Relaxed point defects in SiCd3O5 (P4/nmm)

Each is one defect in a periodic cell, named by the atoms that it adds and removes. Nearby atoms may have rearranged, and its site needn't be the most stable one. Unless it was free, the lattice is the bulk crystal's, which may come from another functional.

Na in place of one Cd atom (Cd23NaO40Si8, charge +1), loosely relaxed in r2SCAN:
72
Lattice="0 0 -9.9927 6.8271 6.8271 -4.9964 6.8271 -6.8271 -4.9964" pbc="T T T"
Cd 10.335 -0.06 -17.46
Cd 10.231 3.327 -17.377
O 9.844 -1.728 -15.928
O 11.885 0.407 -15.921
Si 11.921 1.71 -14.975
Si 8.558 -1.728 -14.942
Cd 8.538 1.724 -14.798
O 6.55 -5.526 -14.324
O 8.499 -0.427 -13.957
O 6.41 1.746 -14.018
O 8.539 3.858 -13.958
O 8.588 -3.034 -13.938
O 10.641 1.746 -13.947
O 5.133 -1.491 -13.026
O 5.009 4.962 -13.021
O 6.775 -5.065 -12.914
Cd 6.688 -2.984 -12.57
Cd 3.422 -0.021 -12.476
Cd 10.113 0.072 -12.468
Cd 3.433 3.418 -12.486
Cd 6.783 3.419 -12.486
Na 6.73 6.483 -12.526
Cd 6.778 0.166 -12.423
Cd 10.188 3.372 -12.429
O 8.506 1.722 -11.904
O 11.829 0.405 -11.086
O 3.01 -1.733 -10.99
O 9.83 -1.716 -11.036
O 7.241 -1.555 -10.955
O 7.281 4.984 -10.953
O 5.106 -3.787 -10.924
O 5.038 0.421 -10.871
O 5.092 2.987 -10.908
Cd 5.18 5.145 -10.196
Cd 5.116 -1.701 -10.119
Cd 11.957 -1.692 -10.148
Si 11.906 1.649 -10.055
Si 8.562 -1.678 -10.011
Si 8.57 5.075 -9.994
Si 1.759 -1.66 -9.937
Cd 1.877 1.698 -9.885
Si 5.13 1.721 -9.896
Cd 8.571 1.711 -9.741
Cd 8.513 -5.136 -9.545
O 8.507 -3 -9.065
O 6.392 -5.128 -8.975
O 1.906 -0.371 -8.951
O 8.648 -0.42 -8.977
O 8.661 3.821 -8.95
O 6.449 1.695 -8.947
O 10.769 1.69 -8.921
O 3.863 1.749 -8.834
O 5.272 -1.729 -7.981
O 5.314 5.084 -8.039
Cd 3.654 -0.193 -7.613
Cd 3.649 3.648 -7.646
Cd 6.819 -3.397 -7.479
Cd 6.794 6.778 -7.505
Cd 6.95 -0.008 -7.446
Cd 6.923 3.434 -7.443
O 8.543 1.707 -6.954
O 3.039 -1.713 -5.998
O 5.165 0.43 -6.031
O 5.135 3.026 -6.013
O 5.135 -3.825 -5.938
O 7.259 -1.758 -5.931
O 7.261 5.224 -5.895
Cd 5.133 -1.675 -5.175
Si 5.13 1.724 -5.041
O 3.828 1.682 -4.061
O 1.708 -0.435 -4.029
O 1.745 1.731 -2.047

Na in place of one Cd atom (Cd23NaO40Si8, atomic moments summing to 0.9 μB), loosely relaxed in r2SCAN:
72
Lattice="0 0 -9.9927 6.8271 6.8271 -4.9964 6.8271 -6.8271 -4.9964" pbc="T T T"
O 11.945 -1.705 -18.025
O 9.821 -1.702 -15.997
O 11.963 0.411 -15.995
Si 8.531 -1.719 -14.992
Cd 8.53 1.703 -14.841
O 6.411 -5.125 -14.01
O 8.532 -3.003 -14.008
O 8.531 -0.408 -14.016
O 6.407 1.701 -14.013
O 10.656 1.705 -14.014
O 8.528 3.814 -14.015
O 5.113 -1.708 -13.028
O 11.94 -1.712 -13.028
Cd 6.85 -3.445 -12.529
Cd 3.484 -0.071 -12.525
Cd 13.577 -0.076 -12.527
Cd 6.84 -0.01 -12.502
Cd 10.221 -0.005 -12.502
Cd 6.841 3.409 -12.5
Cd 10.219 3.411 -12.502
Cd 3.485 3.484 -12.528
O 8.534 1.702 -11.979
O 8.532 -5.12 -11.833
O 5.137 -3.833 -11.002
O 2.994 -1.717 -10.998
O 7.239 -1.733 -11.003
O 9.822 -1.731 -11.005
O 5.131 0.413 -10.998
O 11.933 0.412 -11
O 5.125 2.994 -10.999
O 7.238 5.134 -11.003
Cd 5.121 -1.714 -10.184
Cd 5.12 5.12 -10.182
Si 5.123 -5.124 -10.009
Si 1.703 -1.702 -9.994
Si 8.531 -1.72 -10.013
Si 5.111 1.704 -9.994
Na 1.704 1.704 -9.785
Cd 8.534 1.703 -9.829
O 6.398 -5.123 -8.979
O 8.532 -2.996 -8.984
O 1.703 -0.419 -9.009
O 8.53 -0.429 -9.018
O 3.827 1.701 -9.01
O 6.42 1.707 -9.015
O 10.647 1.703 -9.014
O 8.534 3.835 -9.017
O 5.114 -1.708 -8.033
Cd 6.747 -3.341 -7.534
Cd 0.01 0.01 -7.54
Cd 3.39 0.016 -7.536
Cd 6.818 0.007 -7.51
Cd 10.24 0.011 -7.503
Cd 3.395 3.391 -7.538
Cd 6.823 3.401 -7.509
Cd 10.246 3.403 -7.509
O 8.538 1.703 -6.996
O 5.106 -3.833 -6.003
O 2.994 -1.69 -6.01
O 7.239 -1.703 -6.003
O 5.102 0.411 -6.006
O 5.106 2.995 -6.007
O 7.239 5.11 -6.003
Cd 5.113 -1.708 -5.185
Cd 5.112 5.112 -5.187
Si 5.125 -5.124 -4.999
Si 1.704 -1.702 -5.017
Si 5.115 1.703 -5.015
Cd 1.707 1.702 -4.706
O 1.704 -0.426 -3.989
O 3.84 1.706 -3.989
O 1.711 1.7 -2.134

Na in place of one Cd atom (Cd23NaO40Si8, charge +2, atomic moments summing to 0.9 μB), loosely relaxed in r2SCAN:
72
Lattice="0 0 -9.9927 6.8271 6.8271 -4.9964 6.8271 -6.8271 -4.9964" pbc="T T T"
Cd 10.348 -3.252 -17.558
Cd 10.215 3.371 -17.415
O 8.527 -3.964 -16.151
O 9.869 -1.436 -16.115
O 12.053 0.417 -15.964
Si 8.53 -1.606 -15.25
Cd 11.938 -1.713 -15.183
Si 8.534 5.072 -14.974
O 8.522 -3.255 -14.873
Si 11.977 1.665 -14.92
Cd 8.532 1.565 -14.727
O 8.532 3.712 -14.063
O 6.383 -5.151 -13.943
O 8.53 -0.792 -13.864
O 6.393 1.561 -13.944
O 10.673 1.562 -13.942
O 5.167 -1.826 -13.02
O 5.198 5.075 -13.007
Cd 3.599 -0.2 -12.617
Cd 6.858 3.369 -12.488
Cd 10.207 3.372 -12.49
Cd 6.795 6.744 -12.532
Cd 6.749 -3.483 -12.439
Cd 6.862 -0.064 -12.42
Cd 10.205 -0.067 -12.424
O 8.535 -4.847 -12.016
O 8.532 1.65 -12.021
O 9.833 -1.772 -10.952
O 2.993 -1.684 -10.986
O 5.106 0.41 -10.988
O 11.958 0.406 -10.985
O 5.078 3.005 -11.003
O 5.084 -3.841 -10.872
O 7.233 -1.77 -10.95
O 7.244 5.11 -10.94
Cd 5.104 -1.699 -10.156
Si 8.534 -1.734 -9.963
Si 5.09 1.714 -9.998
Cd 8.536 1.749 -9.868
Na 1.712 1.495 -9.404
O 6.438 1.758 -9.059
O 10.635 1.756 -9.053
O 8.535 -0.404 -9.022
O 6.455 -5.142 -8.905
O 8.535 -3.026 -8.942
O 1.707 -0.566 -8.873
O 3.864 1.681 -8.941
O 8.529 3.847 -8.931
O 5.036 -1.762 -8.013
O 5.064 5.009 -8.024
Cd 6.714 -3.252 -7.563
Cd 6.791 0.164 -7.557
Cd 10.274 0.159 -7.552
Cd 6.642 6.627 -7.621
Cd 3.446 -0.085 -7.536
Cd 3.493 3.345 -7.446
Cd 6.855 3.368 -7.421
O 8.542 1.72 -6.897
O 7.194 -1.43 -6.128
O 5.158 -3.826 -6.004
O 5.012 0.417 -5.971
O 7.244 5.143 -5.988
O 2.997 -1.722 -5.94
O 5.161 2.987 -5.877
Cd 5.132 -1.712 -5.189
Cd 5.137 5.125 -5.158
Si 5.151 -5.116 -5.001
Si 1.707 -1.701 -4.947
Cd 1.704 1.702 -4.901
Si 5.088 1.665 -4.928
O 1.708 -0.377 -3.944
O 3.784 1.688 -3.909

Na in place of one Cd atom (Cd47NaO80Si16, charge -1), relaxed in r2SCAN:
144
Lattice="-13.6543 0 0 0 -13.6543 0 -6.8271 -6.8271 9.9927" pbc="T T T"
Si -1.693 -11.932 0.006
Si -5.121 -8.535 0.001
Si -8.535 -5.12 0.001
Si -11.932 -1.692 0.007
Cd -11.966 -11.966 0.21
Cd -5.112 -11.954 0.175
Cd -11.954 -5.112 0.176
Cd -5.126 -5.126 0.164
O -11.909 -14.07 0.992
O -5.122 -14.079 0.995
O -14.07 -11.909 0.992
O -9.814 -11.939 0.976
O -7.232 -11.944 0.985
O -3 -11.948 0.986
O -11.94 -9.815 0.976
O -5.114 -9.825 0.996
O -11.944 -7.232 0.985
O -5.124 -7.243 0.995
O -14.079 -5.122 0.995
O -9.825 -5.114 0.995
O -7.243 -5.123 0.995
O -3.01 -5.145 0.982
O -11.949 -3 0.986
O -5.146 -3.01 0.982
O -8.527 -8.527 1.97
O -1.712 -8.526 1.981
O -1.83 -1.83 1.958
O -8.526 -1.71 1.981
Na -13.673 -13.672 2.485
Cd -6.828 -13.653 2.497
Cd -3.37 -13.689 2.48
Cd -10.291 -13.614 2.519
Cd -13.614 -10.291 2.52
Cd -3.395 -10.256 2.498
Cd -10.224 -10.224 2.498
Cd -6.816 -10.244 2.5
Cd -13.653 -6.827 2.497
Cd -10.244 -6.815 2.5
Cd -6.826 -6.826 2.497
Cd -3.409 -6.836 2.496
Cd -13.691 -3.367 2.478
Cd -10.257 -3.395 2.498
Cd -6.836 -3.409 2.496
Cd -3.425 -3.425 2.496
O -5.126 -11.943 3.016
O -11.812 -11.813 3.038
O -11.941 -5.127 3.016
O -5.126 -5.126 3.025
O -13.24 -15.401 4.005
O -10.655 -15.359 4.01
O -6.422 -15.362 4.01
O -3.84 -15.369 4.018
O -15.402 -13.24 4.005
O -8.532 -13.229 4
O -15.358 -10.655 4.009
O -8.505 -10.643 4.015
O -13.229 -8.532 3.999
O -10.643 -8.505 4.015
O -6.411 -8.528 4
O -3.829 -8.539 4.001
O -15.362 -6.421 4.009
O -8.527 -6.41 4
O -15.369 -3.839 4.018
O -8.538 -3.828 4.001
Cd -8.542 -15.354 4.819
Cd -15.344 -15.344 4.789
Cd -15.353 -8.542 4.818
Cd -8.527 -8.527 4.832
Si -11.963 -15.376 4.99
Si -5.128 -15.363 5.003
Si -15.376 -11.963 4.99
Si -8.526 -11.941 4.999
Si -11.941 -8.526 4.998
Si -5.12 -8.532 4.995
Si -15.363 -5.127 5.003
Si -8.532 -5.12 4.995
Cd -11.958 -11.958 5.16
Cd -5.117 -11.949 5.163
Cd -11.95 -5.117 5.162
Cd -5.117 -5.116 5.173
O -11.932 -16.658 6.006
O -5.132 -16.654 6.002
O -11.957 -14.079 5.988
O -5.13 -14.068 5.996
O -14.078 -11.958 5.987
O -16.658 -11.931 6.006
O -9.819 -11.946 5.993
O -7.236 -11.946 5.997
O -11.947 -9.82 5.993
O -5.126 -9.824 5.988
O -11.947 -7.236 5.997
O -5.12 -7.241 5.991
O -16.654 -5.131 6.002
O -14.068 -5.129 5.996
O -9.825 -5.125 5.988
O -7.241 -5.119 5.991
O -15.365 -15.364 6.96
O -8.536 -15.356 6.969
O -15.357 -8.535 6.968
O -8.53 -8.529 6.982
Cd -17.069 -17.069 7.495
Cd -13.655 -17.064 7.483
Cd -10.24 -17.068 7.494
Cd -6.826 -17.072 7.506
Cd -17.065 -13.655 7.483
Cd -13.665 -13.665 7.481
Cd -10.245 -13.66 7.486
Cd -6.831 -13.651 7.494
Cd -17.068 -10.24 7.494
Cd -13.66 -10.245 7.486
Cd -10.241 -10.241 7.493
Cd -6.823 -10.236 7.502
Cd -17.072 -6.826 7.506
Cd -13.651 -6.831 7.494
Cd -10.237 -6.822 7.501
Cd -6.816 -6.816 7.51
O -18.771 -18.771 8.031
O -11.946 -18.78 8.018
O -11.953 -11.953 8.007
O -18.779 -11.946 8.019
O -15.35 -17.482 8.985
O -8.549 -17.477 8.983
O -17.483 -15.35 8.985
O -13.24 -15.363 8.999
O -10.656 -15.358 9
O -6.413 -15.351 8.992
O -15.362 -13.24 8.999
O -8.537 -13.245 8.992
O -15.357 -10.656 9
O -8.536 -10.661 8.994
O -17.477 -8.549 8.983
O -13.245 -8.537 8.992
O -10.662 -8.537 8.995
O -6.403 -8.526 9.001
O -15.351 -6.413 8.992
O -8.526 -6.402 9.001
Cd -15.365 -15.365 9.814
Cd -8.532 -15.364 9.828
Cd -15.364 -8.532 9.828
Cd -8.526 -8.525 9.825
Si -15.354 -18.772 9.984
Si -18.773 -15.354 9.984
Si -8.541 -11.954 9.99
Si -11.954 -8.541 9.99
